Relaxed structures from a DFT study of Bi on Al's site in Al2O3 (R-3c)

They can include metastable forms and reference structures, such as a clean host or a free molecule. Learned potentials proposed many of the starting structures, and made any amorphous part.

A periodic cell (Al75BiO114, charge +1, net moment 1 μB), relaxed in DD-r2SCAN (32.2% exact exchange):
190
Lattice="4.7188 10.8976 -4.2966 7.0782 -9.5354 -4.2966 -11.797 -1.3622 -4.2966" pbc="T T T"
O -0.725 -1.475 -11.813
O 1.636 0.114 -11.83
O -0.905 1.364 -11.828
Al -0.002 -0.001 -10.983
Al 0.01 -2.723 -10.499
Al -2.357 1.363 -10.501
Al 2.359 1.362 -10.506
O -1.628 -5.326 -9.663
O -3.8 -4.081 -9.664
O 0.917 -4.087 -9.662
O -1.629 -2.832 -9.671
O 3.082 -2.832 -9.671
O -3.985 -1.252 -9.678
O 0.727 -1.248 -9.673
O 5.437 -1.249 -9.674
O -1.441 0.001 -9.674
O 3.272 0.002 -9.676
O -3.988 1.253 -9.666
O 0.724 1.251 -9.676
O 5.436 1.254 -9.673
O -1.635 2.833 -9.671
O 3.08 2.833 -9.676
O -3.802 4.077 -9.661
O 0.914 4.081 -9.673
O -1.639 5.335 -9.662
Al -4.728 -5.431 -8.818
Al 0.006 -5.442 -8.821
Al -2.352 -1.363 -8.839
Al 2.362 -1.362 -8.843
Al 7.074 -1.356 -8.839
Al -4.71 2.72 -8.826
Al -0.002 2.721 -8.843
Al 4.716 2.727 -8.843
Al -2.357 6.801 -8.821
Al -2.356 -4.089 -8.355
Al 2.355 -4.084 -8.354
Al -4.695 0.002 -8.356
Al -0.002 -0.002 -8.362
Al 4.72 -0.001 -8.362
Al 9.438 0.004 -8.355
Al -2.355 4.088 -8.354
Al 2.358 4.088 -8.362
Al -4.72 -8.156 -8.335
Al -4.734 8.164 -8.335
O -0.918 -9.538 -7.534
O -3.079 -8.286 -7.534
O -5.449 -6.699 -7.506
O -0.727 -6.71 -7.532
O -3.275 -5.446 -7.517
O 1.444 -5.45 -7.517
O -5.449 -4.204 -7.516
O -0.722 -4.204 -7.52
O 3.98 -4.187 -7.513
O -3.067 -2.622 -7.521
O 1.632 -2.615 -7.522
O 6.353 -2.605 -7.525
O -5.564 -1.41 -7.535
O -0.911 -1.363 -7.524
O 3.806 -1.368 -7.529
O 8.522 -1.345 -7.521
O -7.483 -0.1 -7.499
O -3.074 -0.113 -7.525
O 1.64 -0.116 -7.529
O 6.354 -0.108 -7.524
O -5.399 1.488 -7.509
O -0.728 1.474 -7.529
O 3.998 1.478 -7.529
O 8.719 1.477 -7.52
O -3.257 2.732 -7.513
O 1.439 2.723 -7.529
O 6.167 2.721 -7.522
O -5.437 3.975 -7.512
O -0.722 3.98 -7.522
O 3.999 3.98 -7.529
O 8.715 3.976 -7.517
O -7.792 5.556 -7.516
O -3.083 5.56 -7.517
O 1.634 5.557 -7.524
O -5.631 6.804 -7.506
O -0.921 6.813 -7.52
O -3.089 8.07 -7.532
Al -7.079 -6.815 -6.677
Al -2.36 -6.809 -6.686
Al 2.356 -6.809 -6.677
Al -4.691 -2.754 -6.683
Al -0.007 -2.732 -6.688
Al 4.721 -2.723 -6.689
Al 9.448 -2.685 -6.683
Al -2.36 1.358 -6.689
Al 2.359 1.362 -6.732
Al 7.087 1.36 -6.688
Al -4.716 5.45 -6.677
Al -0.003 5.458 -6.688
Al 4.715 5.45 -6.689
Al -2.358 9.534 -6.686
Al -6.999 1.43 -6.635
Al 2.352 -9.527 -6.202
Al -4.723 -5.459 -6.202
Al -0.001 -5.452 -6.205
Al 4.687 -5.426 -6.202
Al -7.013 -1.375 -6.18
Al -2.371 -1.377 -6.221
Al 2.355 -1.387 -6.23
Al 7.096 -1.365 -6.221
Al -4.684 2.739 -6.202
Al -0.02 2.739 -6.23
Al 4.741 2.733 -6.229
Al -9.46 2.787 -6.18
Al -2.362 6.812 -6.205
Al 2.352 6.828 -6.221
Al 7.073 6.772 -6.202
O 3.08 -8.06 -5.365
O 0.911 -6.812 -5.374
O 5.615 -6.803 -5.364
O -1.638 -5.564 -5.377
O 3.072 -5.558 -5.365
O -8.714 -3.995 -5.364
O -3.998 -3.985 -5.374
O 0.719 -3.984 -5.369
O 5.432 -3.975 -5.364
O -6.159 -2.739 -5.366
O -1.452 -2.734 -5.381
O 3.269 -2.724 -5.364
O -8.718 -1.455 -5.431
O -3.995 -1.481 -5.367
O 0.712 -1.49 -5.385
O 5.465 -1.499 -5.385
O -1.672 0.102 -5.385
O 3.157 0.086 -5.426
O 0.855 1.309 -5.426
O -8.538 1.351 -5.431
O -3.8 1.369 -5.364
O 5.652 1.362 -5.385
O -6.341 2.625 -5.364
O -1.635 2.617 -5.364
O 3.065 2.691 -5.426
O -3.99 4.205 -5.365
O 0.712 4.214 -5.385
O 5.443 4.193 -5.364
O -1.451 5.455 -5.369
O 3.284 5.483 -5.385
O 0.717 6.71 -5.381
O 5.445 6.692 -5.364
O 3.074 8.286 -5.367
O 0.906 9.541 -5.374
O 7.781 -5.542 -5.335
O -6.331 0.118 -5.336
Al -0.094 -0.072 -4.565
Al 4.827 -0.046 -4.565
Al 2.344 4.203 -4.565
Al 4.708 -8.171 -4.524
Al -2.364 -4.093 -4.542
Al 2.351 -4.093 -4.529
Al -9.438 0 -4.534
Al -4.699 -0.001 -4.522
Al -2.361 4.097 -4.529
Al 4.707 8.156 -4.522
Al 2.358 -6.816 -4.057
Al -4.723 -2.726 -4.058
Al -0.011 -2.747 -4.059
Al 4.71 -2.739 -4.059
Al -2.368 1.376 -4.059
Al 4.734 5.449 -4.059
Al -0.015 5.469 -4.059
Al -7.063 1.354 -4.038
Bi 2.359 1.362 -3.825
O 1.635 -5.357 -3.216
O -0.921 -4.093 -3.228
O 3.801 -4.091 -3.215
O 1.628 -2.88 -3.212
O -3.097 -2.844 -3.225
O -5.44 -1.253 -3.22
O -0.799 -1.289 -3.238
O 3.993 -1.232 -3.235
O 1.295 -0.281 -3.202
O -3.276 0.01 -3.22
O -0.705 1.243 -3.235
O -5.438 1.257 -3.21
O -3.085 2.84 -3.215
O 1.468 3.105 -3.202
O -0.949 4.116 -3.212
O 3.788 4.074 -3.235
O 1.642 5.422 -3.238
Al -2.399 -1.373 -2.387
Al 2.378 -1.466 -2.339
Al -0.1 2.759 -2.339
Al -0.044 -0.051 -1.884
O -1.653 -0.109 -1.069
O 0.738 1.466 -1.134
O 0.908 -1.388 -1.039

A periodic cell (Al75BiO114), relaxed in DD-r2SCAN (32.2% exact exchange):
190
Lattice="4.7188 10.8976 -4.2966 7.0782 -9.5354 -4.2966 -11.797 -1.3622 -4.2966" pbc="T T T"
O -0.722 -1.452 -11.89
O 1.617 0.101 -11.89
O -0.897 1.35 -11.89
Al -0.001 0 -10.989
Al 0.02 -2.735 -10.493
Al -2.379 1.349 -10.493
Al 2.357 1.385 -10.493
O -1.629 -5.321 -9.667
O 0.916 -4.095 -9.652
O -3.797 -4.05 -9.666
O -1.626 -2.819 -9.685
O 3.083 -2.842 -9.66
O 5.404 -1.263 -9.666
O -4.004 -1.25 -9.66
O 0.722 -1.248 -9.685
O -1.442 -0.002 -9.685
O 3.253 0.002 -9.685
O 0.718 1.249 -9.685
O 5.421 1.25 -9.667
O -4.005 1.253 -9.652
O -1.63 2.816 -9.685
O 3.087 2.841 -9.652
O -3.795 4.071 -9.667
O 0.918 4.091 -9.66
O -1.61 5.312 -9.666
Al -4.722 -5.391 -8.835
Al 0.004 -5.445 -8.825
Al -2.362 -1.36 -8.835
Al 2.357 -1.365 -8.835
Al 7.028 -1.393 -8.835
Al -4.718 2.718 -8.825
Al 0.002 2.724 -8.835
Al 4.712 2.726 -8.825
Al -2.309 6.784 -8.835
Al -4.676 -8.099 -8.352
Al -2.352 -4.079 -8.355
Al -0.001 0 -8.361
Al 4.707 0.003 -8.355
Al 9.351 0 -8.352
Al -2.357 4.075 -8.355
Al -4.677 8.098 -8.352
Al 2.357 -4.086 -8.347
Al -4.718 0 -8.347
Al 2.358 4.084 -8.347
O -0.903 -9.526 -7.516
O -3.057 -8.255 -7.466
O -5.438 -6.685 -7.519
O -0.716 -6.688 -7.512
O -3.266 -5.432 -7.511
O 1.447 -5.444 -7.51
O -5.44 -4.19 -7.525
O -0.72 -4.191 -7.523
O 3.991 -4.194 -7.519
O -3.078 -2.609 -7.526
O 1.632 -2.611 -7.524
O 6.347 -2.616 -7.525
O -5.629 -1.36 -7.519
O -0.913 -1.36 -7.531
O 3.797 -1.361 -7.526
O 8.507 -1.366 -7.519
O -3.078 -0.109 -7.524
O 1.633 -0.111 -7.531
O 6.336 -0.112 -7.511
O -5.439 1.468 -7.51
O -0.722 1.47 -7.531
O 3.988 1.472 -7.523
O 8.676 1.48 -7.466
O -3.27 2.718 -7.523
O 1.444 2.719 -7.524
O 6.148 2.724 -7.512
O -5.435 3.963 -7.512
O -0.721 3.969 -7.526
O 3.99 3.976 -7.51
O 8.7 3.982 -7.516
O -7.8 5.544 -7.516
O -3.072 5.544 -7.511
O 1.635 5.553 -7.519
O -5.621 6.774 -7.466
O -0.909 6.805 -7.525
O -3.072 8.051 -7.519
Al -7.07 -6.811 -6.68
Al -2.346 -6.788 -6.664
Al 2.352 -6.805 -6.677
Al -4.712 -2.721 -6.687
Al -0.003 -2.719 -6.687
Al 4.711 -2.72 -6.687
Al 9.432 -2.717 -6.68
Al -7.07 1.364 -6.677
Al -2.355 1.361 -6.687
Al 2.355 1.358 -6.687
Al 7.05 1.363 -6.664
Al -4.707 5.424 -6.664
Al -0.001 5.44 -6.687
Al 4.715 5.44 -6.677
Al -2.365 9.527 -6.68
Al 2.337 -9.537 -6.201
Al -4.706 -5.451 -6.211
Al -0.001 -5.439 -6.205
Al 4.714 -5.444 -6.211
Al -7.072 -1.362 -6.211
Al -2.355 -1.359 -6.209
Al 2.353 -1.359 -6.209
Al 7.072 -1.35 -6.211
Al -9.429 2.744 -6.201
Al -4.711 2.72 -6.205
Al -0.001 2.717 -6.209
Al 4.71 2.719 -6.205
Al -2.369 6.8 -6.211
Al 2.356 6.805 -6.211
Al 7.09 6.793 -6.201
O 3.017 -8.035 -5.358
O 0.891 -6.797 -5.361
O 5.646 -6.818 -5.383
O -1.636 -5.555 -5.367
O 3.08 -5.556 -5.371
O 7.79 -5.421 -5.4
O -8.591 -4.037 -5.4
O -3.999 -3.977 -5.378
O 0.722 -3.977 -5.375
O 5.434 -3.967 -5.374
O -6.154 -2.723 -5.374
O -1.453 -2.74 -5.393
O 3.27 -2.721 -5.377
O -8.728 -1.482 -5.383
O -3.992 -1.473 -5.377
O 0.714 -1.476 -5.381
O 5.442 -1.474 -5.378
O -6.353 0.11 -5.371
O -1.636 0.119 -5.381
O 3.098 0.112 -5.393
O -8.468 1.404 -5.358
O -3.806 1.362 -5.375
O 0.92 1.356 -5.381
O 5.627 1.361 -5.367
O -6.333 2.626 -5.361
O -1.647 2.628 -5.393
O 3.082 2.614 -5.375
O -3.994 4.193 -5.367
O 0.72 4.193 -5.377
O 5.439 4.17 -5.361
O 3.27 5.446 -5.371
O -1.446 5.451 -5.378
O 5.449 6.631 -5.358
O 0.718 6.69 -5.374
O 3.08 8.299 -5.383
O 0.798 9.457 -5.4
Al 4.63 -8.116 -4.504
Al -2.366 -4.089 -4.541
Al 2.36 -4.087 -4.539
Al -9.345 0.047 -4.504
Al -4.72 -0.002 -4.539
Al -0.001 0 -4.515
Al 4.723 -0.005 -4.541
Al -2.359 4.093 -4.541
Al 2.358 4.088 -4.539
Al 4.712 8.068 -4.504
Al 2.322 -6.801 -4.056
Al -4.731 -2.723 -4.071
Al -0.007 -2.736 -4.074
Al 4.722 -2.736 -4.071
Al -7.052 1.389 -4.056
Al -2.367 1.373 -4.074
Al 2.372 1.362 -4.074
Al 4.728 5.412 -4.056
Al 0.007 5.457 -4.071
O -0.808 -1.287 -3.292
O 1.517 -0.055 -3.292
O -0.712 1.342 -3.292
O 1.632 -5.346 -3.216
O -0.917 -4.092 -3.22
O 3.814 -4.104 -3.237
O -3.106 -2.859 -3.237
O 1.651 -2.865 -3.249
O -5.462 -1.253 -3.237
O 4.027 -1.26 -3.237
O -3.308 0.002 -3.249
O -5.446 1.259 -3.216
O 4 1.252 -3.22
O -3.086 2.839 -3.22
O 1.654 2.863 -3.249
O -0.924 4.118 -3.237
O 3.812 4.086 -3.216
O 1.645 5.356 -3.237
Al -2.45 -1.387 -2.419
Al 2.425 -1.428 -2.419
Al 0.022 2.814 -2.419
Bi -0.001 0 -1.547
O 1.124 -1.735 -1.058
O -2.066 -0.106 -1.058
O 0.94 1.841 -1.058

A periodic cell (Al75BiO114, charge +2), relaxed in r2SCAN:
190
Lattice="4.7594 10.9914 -4.332 7.1392 -9.6175 -4.332 -11.8986 -1.3739 -4.332" pbc="T T T"
O -0.729 -1.488 -11.915
O 1.65 0.115 -11.922
O -0.917 1.374 -11.919
Al -0.003 -0.003 -11.077
Al 0.006 -2.749 -10.584
Al -2.381 1.374 -10.584
Al 2.379 1.374 -10.59
O -1.648 -2.857 -9.75
O -4.032 -1.265 -9.752
O 0.729 -1.26 -9.753
O 3.301 0.002 -9.751
O 0.73 1.262 -9.75
O 5.486 1.261 -9.753
O 3.107 2.858 -9.75
O 0.924 4.12 -9.753
O -1.639 -5.372 -9.741
O -3.831 -4.125 -9.75
O 0.925 -4.12 -9.741
O 3.111 -2.858 -9.747
O 5.487 -1.263 -9.75
O -1.458 0 -9.75
O -4.031 1.261 -9.744
O -1.651 2.856 -9.747
O -3.834 4.113 -9.74
O -1.651 5.38 -9.741
Al -4.766 -5.485 -8.897
Al 0.008 -5.483 -8.891
Al -2.38 -1.377 -8.916
Al 2.38 -1.378 -8.929
Al 7.141 -1.373 -8.916
Al -4.752 2.747 -8.9
Al -0.004 2.749 -8.929
Al 4.762 2.75 -8.929
Al -2.374 6.856 -8.891
Al -4.762 -8.233 -8.393
Al -2.38 -4.122 -8.42
Al 2.377 -4.122 -8.42
Al -4.737 0.014 -8.422
Al -0.015 -0.006 -8.437
Al 4.772 -0.01 -8.437
Al 9.519 0 -8.42
Al -2.379 4.124 -8.42
Al 2.382 4.137 -8.437
Al -4.768 8.235 -8.393
O -0.925 -9.62 -7.59
O -3.106 -8.357 -7.59
O -5.493 -6.756 -7.572
O -0.732 -6.763 -7.587
O -3.304 -5.495 -7.583
O 1.456 -5.494 -7.576
O -5.496 -4.235 -7.58
O -0.732 -4.237 -7.579
O 4.022 -4.227 -7.576
O -3.107 -2.64 -7.585
O 1.643 -2.638 -7.583
O 6.41 -2.633 -7.587
O -5.652 -1.389 -7.585
O -0.924 -1.374 -7.584
O 3.835 -1.374 -7.58
O 8.599 -1.37 -7.585
O -3.106 -0.113 -7.587
O 1.648 -0.122 -7.596
O 6.411 -0.113 -7.584
O -5.47 1.495 -7.572
O -0.728 1.487 -7.58
O 4.041 1.488 -7.596
O 8.794 1.485 -7.579
O 6.222 2.742 -7.583
O -3.293 2.751 -7.576
O 1.45 2.755 -7.596
O -5.483 4.009 -7.573
O -0.727 4.018 -7.583
O 4.031 4.009 -7.58
O 8.789 4.008 -7.576
O -7.864 5.602 -7.58
O -3.107 5.607 -7.576
O 1.651 5.609 -7.584
O -5.681 6.864 -7.572
O -0.924 6.873 -7.579
O -3.111 8.137 -7.587
Al 2.379 1.374 -6.893
Al -7.139 -6.874 -6.734
Al -2.381 -6.866 -6.745
Al 2.376 -6.868 -6.734
Al -4.743 -2.769 -6.737
Al -0.015 -2.755 -6.746
Al 4.766 -2.752 -6.746
Al 9.529 -2.723 -6.737
Al -2.386 1.37 -6.746
Al 7.152 1.364 -6.746
Al -7.074 1.453 -6.679
Al -4.756 5.498 -6.734
Al 0.002 5.512 -6.746
Al 4.759 5.503 -6.746
Al -2.376 9.616 -6.745
Al 2.377 -9.612 -6.252
Al -4.763 -5.501 -6.252
Al 0.001 -5.495 -6.252
Al -2.4 -1.389 -6.275
Al 2.368 -1.424 -6.291
Al 7.161 -1.384 -6.275
Al -0.037 2.783 -6.291
Al 4.808 2.762 -6.291
Al -2.38 6.868 -6.252
Al 2.377 6.894 -6.275
Al 4.73 -5.478 -6.249
Al -7.091 -1.395 -6.207
Al -9.525 2.8 -6.207
Al -4.73 2.765 -6.249
Al 7.139 6.835 -6.249
O -8.789 -1.474 -5.455
O 3.189 0.088 -5.473
O 0.861 1.316 -5.473
O -8.608 1.369 -5.455
O 3.088 2.717 -5.473
O 3.105 -8.13 -5.409
O 0.919 -6.868 -5.415
O 5.663 -6.867 -5.406
O -1.651 -5.608 -5.418
O 3.099 -5.606 -5.408
O 7.854 -5.602 -5.397
O -8.784 -4.028 -5.406
O -4.031 -4.014 -5.418
O 0.728 -4.009 -5.412
O 5.481 -4.015 -5.409
O -6.213 -2.765 -5.409
O -1.46 -2.745 -5.42
O 3.3 -2.748 -5.409
O -4.037 -1.49 -5.418
O 0.728 -1.486 -5.417
O 5.517 -1.519 -5.43
O -6.399 0.12 -5.397
O -1.695 0.103 -5.43
O -3.838 1.381 -5.409
O 5.682 1.373 -5.417
O -1.65 2.637 -5.409
O -6.399 2.65 -5.406
O -4.025 4.24 -5.408
O 0.729 4.234 -5.417
O 5.488 4.232 -5.409
O -1.456 5.496 -5.412
O 3.316 5.537 -5.43
O 0.732 6.758 -5.42
O 5.495 6.754 -5.409
O 3.108 8.363 -5.418
O 0.918 9.619 -5.418
Al 4.744 -8.243 -4.559
Al -2.382 -4.121 -4.584
Al 2.375 -4.128 -4.568
Al -0.126 -0.082 -4.597
Al 4.893 -0.068 -4.597
Al -9.519 0 -4.563
Al -4.747 0 -4.565
Al -2.383 4.129 -4.568
Al 2.371 4.271 -4.597
Al 4.753 8.233 -4.565
Al 2.381 -6.872 -4.088
Al 0 -2.775 -4.09
Al 4.754 -2.772 -4.089
Al -4.76 -2.748 -4.088
Al -7.128 1.371 -4.061
Al -2.398 1.39 -4.089
Al -0.024 5.509 -4.09
Al 4.783 5.503 -4.089
Bi 2.38 1.374 -4.007
O -0.925 -4.124 -3.255
O -3.113 -2.86 -3.253
O -5.486 -1.262 -3.251
O -0.757 -1.281 -3.253
O 4.031 -1.238 -3.264
O -0.708 1.25 -3.264
O 3.816 4.11 -3.264
O 1.648 5.417 -3.253
O 1.649 -5.394 -3.244
O 3.833 -4.126 -3.241
O 1.649 -2.881 -3.24
O 1.38 -0.175 -3.216
O -3.3 0.007 -3.248
O -5.484 1.265 -3.24
O 4.221 1.283 -3.216
O -3.11 2.865 -3.241
O 1.538 3.014 -3.216
O -0.94 4.133 -3.24
Al -2.407 -1.378 -2.405
Al 2.415 -1.47 -2.347
Al -0.102 2.765 -2.347
Al -0.042 -0.031 -1.875
O 0.924 -1.388 -1.065
O -1.668 -0.107 -1.077
O 0.739 1.478 -1.123

A periodic cell (Al75BiO114, charge +1, net moment 1 μB), relaxed in r2SCAN:
190
Lattice="4.7594 10.9914 -4.332 7.1392 -9.6175 -4.332 -11.8986 -1.3739 -4.332" pbc="T T T"
O -0.732 -1.488 -11.91
O 1.65 0.116 -11.927
O -0.913 1.376 -11.926
Al -0.002 -0.001 -11.076
Al 0.01 -2.747 -10.582
Al -2.378 1.375 -10.585
Al 2.379 1.374 -10.59
O -1.643 -2.856 -9.75
O 3.108 -2.857 -9.75
O -4.02 -1.263 -9.758
O 0.733 -1.259 -9.753
O 5.484 -1.259 -9.754
O -1.454 0.001 -9.754
O 3.3 0.002 -9.756
O 0.73 1.262 -9.756
O 5.483 1.264 -9.753
O -1.649 2.858 -9.75
O 3.107 2.858 -9.756
O 0.922 4.116 -9.753
O -1.642 -5.372 -9.741
O -3.832 -4.116 -9.743
O 0.925 -4.122 -9.741
O -4.023 1.263 -9.745
O -3.834 4.112 -9.741
O -1.653 5.381 -9.741
Al -4.769 -5.477 -8.892
Al 0.007 -5.489 -8.895
Al -2.372 -1.374 -8.914
Al 2.382 -1.374 -8.919
Al 7.135 -1.367 -8.914
Al -4.75 2.744 -8.9
Al -0.002 2.745 -8.918
Al 4.757 2.75 -8.919
Al -2.378 6.86 -8.895
Al -4.761 -8.225 -8.4
Al -2.377 -4.125 -8.421
Al 2.375 -4.119 -8.42
Al -4.735 0.003 -8.423
Al -0.002 -0.002 -8.429
Al 4.761 -0.001 -8.429
Al 9.519 0.004 -8.421
Al -2.376 4.124 -8.42
Al 2.378 4.124 -8.429
Al -4.776 8.233 -8.4
O -0.926 -9.62 -7.595
O -3.105 -8.357 -7.595
O -5.496 -6.757 -7.567
O -0.732 -6.768 -7.594
O -3.303 -5.493 -7.578
O 1.457 -5.497 -7.579
O -5.496 -4.24 -7.578
O -0.728 -4.24 -7.582
O 4.015 -4.223 -7.574
O -3.094 -2.644 -7.583
O 1.646 -2.638 -7.584
O 6.408 -2.628 -7.587
O -5.611 -1.422 -7.598
O -0.92 -1.375 -7.587
O 3.839 -1.381 -7.593
O 8.595 -1.357 -7.583
O -7.539 -0.104 -7.554
O -3.1 -0.115 -7.587
O 1.654 -0.117 -7.593
O 6.409 -0.109 -7.587
O -5.445 1.501 -7.57
O -0.736 1.487 -7.593
O 4.033 1.491 -7.593
O 8.794 1.49 -7.582
O 1.45 2.747 -7.593
O 6.22 2.745 -7.584
O -3.286 2.756 -7.574
O -5.483 4.009 -7.573
O -0.729 4.015 -7.584
O 4.035 4.015 -7.593
O 8.79 4.01 -7.579
O -7.859 5.604 -7.578
O -3.109 5.608 -7.579
O 1.648 5.605 -7.587
O -5.68 6.862 -7.567
O -0.929 6.871 -7.582
O -3.116 8.139 -7.594
Al 2.379 1.374 -6.791
Al -7.141 -6.874 -6.734
Al -2.38 -6.868 -6.744
Al 2.376 -6.867 -6.734
Al -4.731 -2.777 -6.74
Al -0.008 -2.755 -6.745
Al 4.762 -2.746 -6.746
Al 9.529 -2.708 -6.74
Al -7.059 1.444 -6.69
Al -2.38 1.37 -6.746
Al 7.149 1.371 -6.745
Al -4.756 5.497 -6.734
Al -0.003 5.506 -6.745
Al 4.755 5.497 -6.746
Al -2.378 9.616 -6.744
Al 2.372 -9.609 -6.25
Al -4.764 -5.506 -6.25
Al -0.001 -5.498 -6.253
Al 4.727 -5.472 -6.251
Al -2.392 -1.389 -6.271
Al 2.375 -1.401 -6.28
Al 7.157 -1.377 -6.271
Al -4.723 2.763 -6.251
Al -0.022 2.765 -6.28
Al 4.784 2.758 -6.28
Al 7.134 6.83 -6.251
Al -2.382 6.871 -6.253
Al 2.372 6.887 -6.271
Al -7.074 -1.387 -6.226
Al -9.541 2.811 -6.226
O -8.793 -1.468 -5.475
O 3.19 0.082 -5.482
O 0.855 1.317 -5.482
O -8.611 1.363 -5.475
O 3.092 2.722 -5.482
O 3.107 -8.129 -5.409
O 0.919 -6.871 -5.418
O 5.663 -6.862 -5.408
O -1.652 -5.612 -5.422
O 3.098 -5.606 -5.409
O 7.847 -5.589 -5.376
O -8.789 -4.03 -5.408
O -4.032 -4.019 -5.418
O 0.725 -4.018 -5.413
O 5.479 -4.009 -5.408
O -6.211 -2.763 -5.409
O -1.464 -2.758 -5.426
O 3.297 -2.749 -5.409
O -4.029 -1.494 -5.411
O 0.718 -1.503 -5.429
O 5.513 -1.513 -5.429
O -6.385 0.12 -5.376
O -1.687 0.103 -5.429
O -3.832 1.381 -5.408
O 5.701 1.374 -5.429
O -6.395 2.647 -5.408
O -1.65 2.64 -5.409
O -4.025 4.241 -5.409
O 5.49 4.23 -5.409
O 0.718 4.251 -5.429
O -1.463 5.502 -5.413
O 3.312 5.531 -5.429
O 5.491 6.749 -5.408
O 0.723 6.768 -5.426
O 3.1 8.357 -5.411
O 0.915 9.623 -5.418
Al 4.749 -8.241 -4.563
Al -2.384 -4.129 -4.582
Al 2.371 -4.128 -4.568
Al -0.095 -0.072 -4.605
Al -9.519 0 -4.573
Al -4.739 -0.001 -4.56
Al 4.868 -0.046 -4.605
Al -2.382 4.132 -4.568
Al 2.365 4.239 -4.605
Al 4.747 8.226 -4.56
Al 2.379 -6.875 -4.088
Al -0.011 -2.771 -4.091
Al 4.751 -2.762 -4.09
Al -4.764 -2.75 -4.089
Al -7.123 1.365 -4.068
Al -2.388 1.388 -4.09
Al -0.016 5.516 -4.091
Al 4.775 5.495 -4.09
Bi 2.379 1.374 -3.855
O -0.929 -4.128 -3.255
O -3.124 -2.869 -3.251
O -0.806 -1.3 -3.266
O 4.028 -1.243 -3.261
O -0.711 1.254 -3.261
O 3.821 4.11 -3.261
O 1.656 5.469 -3.266
O 1.649 -5.403 -3.242
O 3.833 -4.127 -3.241
O 1.642 -2.905 -3.238
O -5.486 -1.264 -3.246
O 1.299 -0.29 -3.222
O -3.304 0.01 -3.246
O -5.484 1.267 -3.235
O -3.111 2.864 -3.241
O 1.478 3.141 -3.222
O -0.958 4.152 -3.238
Al 2.4 -1.479 -2.358
Al -2.42 -1.385 -2.408
Al -0.102 2.782 -2.358
Al -0.044 -0.051 -1.894
O -1.667 -0.11 -1.077
O 0.744 1.479 -1.143
O 0.915 -1.401 -1.044
